Relaxed structures: Pnma GdAlO3(100) on Cc Cu2GeS3(010)

2 cells of GdAlO3(100) on 2 of Cu2GeS3(010), with [010] along [101]; the film is strained by +0.5% and +0.1% in the plane and +0.3% along its normal. The learned potential PET-MAD placed the film on the substrate, for up to three pairs of terminations. DFT then relaxed up to 6 Å on each side of the interface, with the rest of the substrate held and the rest of the film rigid, and the same atoms of each slab alone.

The interface (28 Al, 32 Cu, 28 Gd, 16 Ge, 84 O and 48 S atoms), relaxed in r2SCAN+rVV10:
236
Lattice="-4.3048 6.0674 0 -8.4963 -6.0674 0 0 0 53.76" pbc="T T F"
S -10.55 -0.777 6.827
S -4.15 -0.777 6.827
S -8.415 -3.732 6.92
S -6.32 2.336 6.92
Ge -10.279 -2.809 7.508
Ge -8.184 3.259 7.508
Cu -12.375 0.239 7.614
Cu -5.974 0.239 7.614
Cu -9.631 -0.06 8.818
Cu -3.231 -0.06 8.818
Cu -7.413 -3.082 8.898
S -9.548 2.242 8.875
S -3.148 2.242 8.875
Cu -5.318 2.985 8.898
S -7.436 -0.78 8.968
S -5.34 5.287 8.968
Ge -6.319 -0.128 10.747
Ge -4.224 5.94 10.747
S -8.486 -3.848 10.794
Cu -10.644 -3.025 10.778
Cu -4.243 -3.025 10.778
S -10.6 -0.742 10.777
S -4.199 -0.742 10.777
S -6.39 2.219 10.794
S -7.449 -0.81 12.645
S -5.353 5.258 12.645
Ge -7.357 -3.15 12.7
Cu -9.601 -0.001 12.674
Cu -3.2 -0.001 12.674
S -9.55 2.277 12.666
S -3.15 2.277 12.666
Ge -5.261 2.917 12.7
S -8.473 -3.805 14.486
Cu -10.616 -3.036 14.539
S -10.626 -0.771 14.547
S -4.225 -0.771 14.547
Cu -12.768 -0.002 14.493
Cu -6.367 -0.002 14.493
S -6.377 2.263 14.486
Cu -8.52 3.032 14.539
Ge -9.51 -0.117 16.333
Ge -3.109 -0.117 16.333
Cu -7.448 -3.034 16.359
S -7.398 -0.757 16.366
S -9.601 2.224 16.388
S -3.2 2.224 16.388
Cu -5.352 3.033 16.359
S -5.302 5.311 16.366
S -10.649 -0.81 18.23
S -4.248 -0.81 18.23
S -8.446 -3.791 18.251
Ge -10.557 -3.15 18.285
Cu -6.4 -0.001 18.258
Cu 0 -0.001 18.258
S -6.35 2.277 18.251
Ge -8.462 2.917 18.285
Cu -7.415 -3.036 20.124
S -7.425 -0.771 20.132
Cu -9.568 -0.002 20.078
Cu -3.167 -0.002 20.078
S -9.578 2.263 20.071
S -3.177 2.263 20.071
Cu -5.32 3.032 20.124
S -5.329 5.297 20.132
Cu -4.248 -3.034 21.944
Ge -12.71 -0.117 21.918
Ge -6.309 -0.117 21.918
Cu -2.152 3.033 21.944
S -8.496 -3.843 21.973
S -10.598 -0.757 21.951
S -4.197 -0.757 21.951
S -6.401 2.224 21.973
S -7.457 -0.807 23.815
S -9.534 2.258 23.821
S -3.134 2.255 23.819
S -5.36 5.258 23.817
Ge -7.335 -3.153 23.867
Cu -9.597 -0.011 23.855
Cu -3.196 -0.012 23.856
Ge -5.239 2.913 23.867
Cu -8.449 -6.033 25.62
Cu -10.558 -3.06 25.649
Cu -6.366 0.055 25.615
S -8.425 -3.777 25.679
S -10.662 -0.813 25.71
S -4.272 -0.8 25.71
S -6.342 2.308 25.678
Cu -8.481 3.023 25.657
Cu -7.197 -2.98 27.397
Ge -9.471 -0.084 27.39
Ge -3.21 0.11 27.388
Cu -5.165 3.184 27.393
S -7.365 -0.695 27.532
S -1.068 -0.606 27.531
S -9.415 2.166 27.569
S -3.063 2.292 27.573
O -10.039 -0.525 29.105
O -3.805 -0.289 29.104
O -8.011 -3.287 29.297
O -5.749 2.546 29.295
Gd -6.106 -4.315 30.038
Gd -6.085 4.689 30.02
Al -9.145 -4.187 30.329
O -10.522 -2.952 30.346
O -3.661 -2.595 30.334
Al -11.218 -1.262 30.329
Gd -8.106 -1.289 30.339
Al -4.89 -1.156 30.329
O -6.26 0.055 30.329
O -12.178 0.37 30.326
Al -6.969 1.768 30.327
Gd -3.897 1.797 30.342
O -6.018 -2.345 31.242
O -1.75 0.673 31.219
O -8.463 1.119 31.223
O -4.211 4.127 31.242
O -8.411 -3.475 31.849
O -10.237 -0.793 31.767
O -4.136 -0.375 31.768
O -6.053 2.225 31.847
Gd -12.425 0.244 32.63
Gd -8.169 3.274 32.632
O -7.795 -1.028 32.758
Al -9.16 0.268 32.834
Al -2.778 0.293 32.834
O -3.547 2.012 32.761
Al -7.041 -2.751 32.862
O -10.547 1.578 32.904
Al -4.926 3.289 32.862
O -6.303 4.617 32.904
Gd -10.2 -2.731 33.066
Gd -5.947 0.293 33.068
O -5.63 -2.131 33.955
O -1.382 0.908 33.952
O -8.127 1.391 33.95
O -3.885 4.428 33.953
O -8.094 -3.16 34.401
O -9.911 -0.619 34.37
O -3.858 -0.131 34.374
O -5.655 2.424 34.397
Gd -10.206 1.825 35.249
Gd -5.958 4.859 35.249
O -10.598 -3.012 35.391
O -6.349 0.022 35.391
Al -9.151 -4.279 35.487
Al -11.305 -1.246 35.488
Al -4.903 -1.246 35.487
Al -7.057 1.788 35.488
O -12.011 0.521 35.584
O -7.763 3.555 35.584
Gd -8.156 -1.282 35.725
Gd -3.908 1.752 35.725
O -5.959 -2.385 36.603
O -1.711 0.649 36.603
O -8.495 1.165 36.607
O -4.247 4.199 36.607
O -8.466 -3.387 37.016
O -10.236 -0.868 37.019
O -4.218 -0.353 37.016
O -5.988 2.165 37.019
Gd -12.433 0.235 37.898
Gd -8.184 3.269 37.898
O -7.735 -0.996 38.037
O -3.487 2.038 38.037
Al -7.029 -2.763 38.134
Al -9.181 0.271 38.135
Al -2.781 0.271 38.134
Al -4.932 3.305 38.135
O -10.627 1.538 38.233
O -6.379 4.572 38.233
Gd -10.178 -2.727 38.373
Gd -5.93 0.307 38.373
O -5.591 -2.138 39.254
O -1.343 0.895 39.254
O -8.127 1.409 39.252
O -3.879 4.443 39.252
O -8.098 -3.14 39.667
O -9.868 -0.623 39.664
O -3.85 -0.106 39.667
O -5.62 2.41 39.664
Gd -10.206 1.825 40.544
Gd -5.958 4.859 40.544
O -10.598 -3.012 40.687
O -6.349 0.022 40.687
Al -9.151 -4.279 40.783
Al -11.305 -1.246 40.784
Al -4.903 -1.246 40.783
Al -7.057 1.788 40.784
O -12.011 0.521 40.879
O -7.763 3.555 40.879
Gd -8.156 -1.282 41.021
Gd -3.908 1.752 41.021
O -5.962 -2.404 41.855
O -1.714 0.63 41.855
O -8.496 1.166 41.86
O -4.247 4.2 41.86
O -8.449 -3.377 42.315
O -10.22 -0.878 42.318
O -4.201 -0.343 42.315
O -5.972 2.155 42.318
Gd -12.415 0.242 43.129
Gd -8.167 3.276 43.129
Al -7.021 -2.781 43.43
O -7.76 -1.001 43.359
Al -9.195 0.284 43.431
Al -2.772 0.252 43.43
O -3.512 2.033 43.359
Al -4.946 3.318 43.431
O -10.614 1.533 43.533
O -6.366 4.566 43.533
Gd -10.136 -2.698 43.693
Gd -5.888 0.336 43.693
O -5.58 -2.117 44.417
O -1.331 0.916 44.417
O -8.098 1.429 44.42
O -3.85 4.463 44.42
O -8.094 -3.161 45.024
O -9.906 -0.611 45.027
O -3.846 -0.127 45.024
O -5.657 2.423 45.027
Gd -10.227 1.811 45.909
Gd -5.979 4.844 45.909
Al -9.2 -4.432 45.96
O -10.42 -2.902 46.002
Al -4.952 -1.398 45.96
Al -11.463 -1.241 45.963
O -6.172 0.132 46.002
Al -7.215 1.792 45.963
O -12.03 0.522 46.221
O -7.782 3.556 46.221
Gd -7.97 -1.147 46.275
Gd -3.722 1.887 46.275
O -6.186 -2.302 46.959
O -1.938 0.731 46.959
O -8.472 0.923 46.962
O -4.224 3.956 46.962

The strained slab of Pnma GdAlO3(100) alone (28 Al, 28 Gd and 84 O atoms), relaxed in r2SCAN+rVV10:
140
Lattice="-4.3048 6.0674 0 -8.4963 -6.0674 0 0 0 30.72" pbc="T T F"
O -7.84 -3.209 6.498
O -9.868 -0.353 6.496
O -3.592 -0.175 6.498
O -5.62 2.681 6.496
Gd -10.342 1.726 7.214
Gd -6.094 4.759 7.214
O -10.518 -2.967 7.261
O -6.27 0.067 7.261
O -12.187 0.413 7.438
O -7.939 3.446 7.438
Al -9.06 -4.098 7.504
Al -11.106 -1.215 7.502
Al -4.812 -1.064 7.504
Al -6.858 1.818 7.502
Gd -8.097 -1.242 7.557
Gd -3.849 1.792 7.557
O -5.923 -2.293 8.472
O -1.675 0.741 8.472
O -8.377 1.168 8.471
O -4.129 4.201 8.471
O -8.403 -3.388 9.037
O -10.222 -0.823 9.035
O -4.155 -0.354 9.037
O -5.973 2.21 9.035
Gd -12.427 0.239 9.795
Gd -8.179 3.273 9.794
O -7.747 -0.989 9.978
O -3.499 2.044 9.978
Al -6.999 -2.716 10.055
Al -9.13 0.286 10.056
Al -2.751 0.318 10.055
O -10.532 1.594 10.071
Al -4.881 3.32 10.056
O -6.284 4.628 10.07
Gd -10.166 -2.712 10.335
Gd -5.917 0.322 10.335
O -5.594 -2.118 11.182
O -1.346 0.915 11.182
O -8.109 1.424 11.179
O -3.861 4.457 11.179
O -8.066 -3.133 11.613
O -9.869 -0.59 11.609
O -3.817 -0.1 11.613
O -5.621 2.443 11.609
Gd -10.171 1.85 12.474
Gd -5.923 4.884 12.474
O -10.563 -2.987 12.617
O -6.314 0.047 12.617
Al -9.116 -4.254 12.713
Al -11.27 -1.221 12.713
Al -4.868 -1.22 12.713
Al -7.022 1.813 12.713
O -11.976 0.546 12.809
O -7.728 3.58 12.809
Gd -8.122 -1.256 12.95
Gd -3.873 1.777 12.95
O -5.924 -2.36 13.829
O -1.676 0.674 13.829
O -8.461 1.191 13.832
O -4.213 4.224 13.832
O -8.431 -3.361 14.241
O -10.202 -0.843 14.245
O -4.183 -0.328 14.241
O -5.954 2.191 14.245
Gd -12.398 0.26 15.124
Gd -8.15 3.294 15.124
O -7.7 -0.97 15.262
O -3.452 2.063 15.262
Al -6.994 -2.738 15.36
Al -9.146 0.296 15.36
Al -2.746 0.296 15.36
Al -4.898 3.33 15.36
O -10.592 1.564 15.458
O -6.344 4.597 15.458
Gd -10.143 -2.702 15.599
Gd -5.895 0.332 15.599
O -5.556 -2.113 16.48
O -1.308 0.921 16.48
O -8.092 1.434 16.477
O -3.844 4.468 16.477
O -8.063 -3.115 16.893
O -9.833 -0.598 16.89
O -3.815 -0.081 16.893
O -5.585 2.436 16.89
Gd -10.171 1.85 17.77
Gd -5.923 4.884 17.77
O -10.563 -2.987 17.912
O -6.314 0.047 17.912
Al -9.116 -4.254 18.009
Al -11.27 -1.221 18.009
Al -4.868 -1.22 18.009
Al -7.022 1.813 18.009
O -11.976 0.546 18.105
O -7.728 3.58 18.105
Gd -8.122 -1.256 18.246
Gd -3.873 1.777 18.246
O -5.927 -2.378 19.081
O -1.679 0.655 19.081
O -8.461 1.191 19.085
O -4.213 4.225 19.085
O -8.414 -3.351 19.54
O -10.185 -0.853 19.543
O -4.166 -0.318 19.54
O -5.937 2.181 19.543
Gd -12.38 0.267 20.355
Gd -8.132 3.301 20.355
O -7.725 -0.976 20.584
O -3.477 2.058 20.584
Al -6.986 -2.756 20.656
Al -9.16 0.309 20.656
Al -2.738 0.278 20.656
Al -4.912 3.343 20.656
O -10.58 1.558 20.759
O -6.332 4.592 20.759
Gd -10.102 -2.673 20.919
Gd -5.854 0.361 20.919
O -5.545 -2.092 21.642
O -1.297 0.942 21.642
O -8.063 1.455 21.645
O -3.815 4.488 21.645
O -8.059 -3.136 22.249
O -3.811 -0.102 22.249
O -9.871 -0.585 22.252
O -5.623 2.448 22.252
Gd -10.193 1.836 23.135
Gd -5.944 4.87 23.135
Al -9.165 -4.407 23.186
O -10.385 -2.876 23.228
Al -4.917 -1.373 23.186
Al -11.429 -1.216 23.188
O -6.137 0.157 23.228
Al -7.18 1.818 23.188
O -11.995 0.548 23.447
O -7.747 3.581 23.447
Gd -7.935 -1.121 23.5
Gd -3.687 1.912 23.5
O -6.152 -2.277 24.185
O -1.903 0.757 24.185
O -8.437 0.948 24.188
O -4.189 3.981 24.188
